Relaxed surfaces of Cu2HgSnTe2Se2 (C2)

Miller indices refer to the conventional cell with roughly a = 13.4 Å, b = 6.1 Å, c = 6.1 Å, beta = 116.7°. A slab's termination, or an adsorbate's site, needn't be the most stable one. Unless it was free, the lattice is the bulk crystal's, which may come from another functional.

A (100) slab with CO added as an adsorbate (CCu4Hg2OSe4Sn2Te4), relaxed in RPBE with the first 11 atoms held:
18
Lattice="6.2204 0 0 0 6.221 0 0 0 26.4846" pbc="T T F"
Te 4.673 1.701 7.095
Cu 0.1 6.107 7.094
Se 1.633 4.436 7.312
Hg 3.104 0.033 8.865
Sn 0.08 3.117 8.982
Se 1.492 1.581 10.637
Te 4.65 4.653 10.729
Cu 6.15 0.205 12
Cu 3.039 2.981 11.985
Se 4.602 1.605 13.348
Te 1.54 4.754 13.256
Sn 3.196 0.053 14.984
Hg 0.014 3.155 15.117
Se 4.705 4.929 16.651
Te 1.638 1.554 16.848
Cu 3.573 3.083 17.638
C 4.205 2.544 19.301
O 4.507 2.189 20.351
